Relaxed structures: GdSnO

In GdSnO, every O atom was replaced by C, N, S or Se. Each began in the structure of GdSnO, and the atoms and the lattice relaxed within its symmetry.

GdSnO (P4/nmm), spin-polarized, relaxed in HSE06:
{"group": "P4/nmm", "origin": 2, "cell": {"a": 3.989, "c": 7.901}, "sites": [["Gd", "2c", 0.25, 0.25, 0.862], ["O", "2a", 0.25, 0.75, 0], ["Sn", "2c", 0.25, 0.25, 0.4262]]}

GdSnC (P4/nmm), spin-polarized, unstable to distortion according to a learned potential, relaxed in r2SCAN:
{"group": "P4/nmm", "origin": 2, "cell": {"a": 3.906, "c": 8.581}, "sites": [["C", "2a", 0.25, 0.75, 0], ["Gd", "2c", 0.25, 0.25, 0.8473], ["Sn", "2c", 0.25, 0.25, 0.4207]]}

GdSnC (P4/nmm), spin-polarized, unstable to distortion according to a learned potential, relaxed in HSE06 (doubtful: it relaxed to a cell whose proportions differ from the given one's by over 8%):
{"group": "P4/nmm", "origin": 2, "cell": {"a": 3.752, "c": 9.153}, "sites": [["C", "2a", 0.25, 0.75, 0], ["Gd", "2c", 0.25, 0.25, 0.8396], ["Sn", "2c", 0.25, 0.25, 0.4174]]}

GdSnN (P4/nmm), spin-polarized, relaxed in r2SCAN:
{"group": "P4/nmm", "origin": 2, "cell": {"a": 4.109, "c": 7.982}, "sites": [["Gd", "2c", 0.25, 0.25, 0.8804], ["N", "2a", 0.25, 0.75, 0], ["Sn", "2c", 0.25, 0.25, 0.4289]]}

GdSnN (P4/nmm), spin-polarized, relaxed in HSE06:
{"group": "P4/nmm", "origin": 2, "cell": {"a": 4.14, "c": 8.043}, "sites": [["Gd", "2c", 0.25, 0.25, 0.8846], ["N", "2a", 0.25, 0.75, 0], ["Sn", "2c", 0.25, 0.25, 0.4384]]}

GdSnS (P4/nmm), spin-polarized, unstable to distortion according to a learned potential, relaxed in r2SCAN:
{"group": "P4/nmm", "origin": 2, "cell": {"a": 4.553, "c": 8.359}, "sites": [["Gd", "2c", 0.25, 0.25, 0.8333], ["S", "2a", 0.25, 0.75, 0], ["Sn", "2c", 0.25, 0.25, 0.4415]]}

GdSnS (P4/nmm), spin-polarized, unstable to distortion according to a learned potential, relaxed in HSE06:
{"group": "P4/nmm", "origin": 2, "cell": {"a": 4.516, "c": 8.411}, "sites": [["Gd", "2c", 0.25, 0.25, 0.8317], ["S", "2a", 0.25, 0.75, 0], ["Sn", "2c", 0.25, 0.25, 0.4349]]}

GdSnC (P4/nmm), held on the lattice of GdSnO, spin-polarized, relaxed in PBEsol:
{"group": "P4/nmm", "origin": 2, "cell": {"a": 3.934, "c": 7.847}, "sites": [["C", "2a", 0.25, 0.75, 0], ["Gd", "2c", 0.25, 0.25, 0.8483], ["Sn", "2c", 0.25, 0.25, 0.4099]]}

GdSnC (P4/nmm), held on the lattice of GdSnO, spin-polarized, relaxed in r2SCAN:
{"group": "P4/nmm", "origin": 2, "cell": {"a": 3.975, "c": 7.928}, "sites": [["C", "2a", 0.25, 0.75, 0], ["Gd", "2c", 0.25, 0.25, 0.8474], ["Sn", "2c", 0.25, 0.25, 0.417]]}

GdSnC (P4/nmm), held on the lattice of GdSnO, spin-polarized, relaxed in HSE06:
{"group": "P4/nmm", "origin": 2, "cell": {"a": 3.989, "c": 7.9}, "sites": [["C", "2a", 0.25, 0.75, 0], ["Gd", "2c", 0.25, 0.25, 0.8483], ["Sn", "2c", 0.25, 0.25, 0.4166]]}
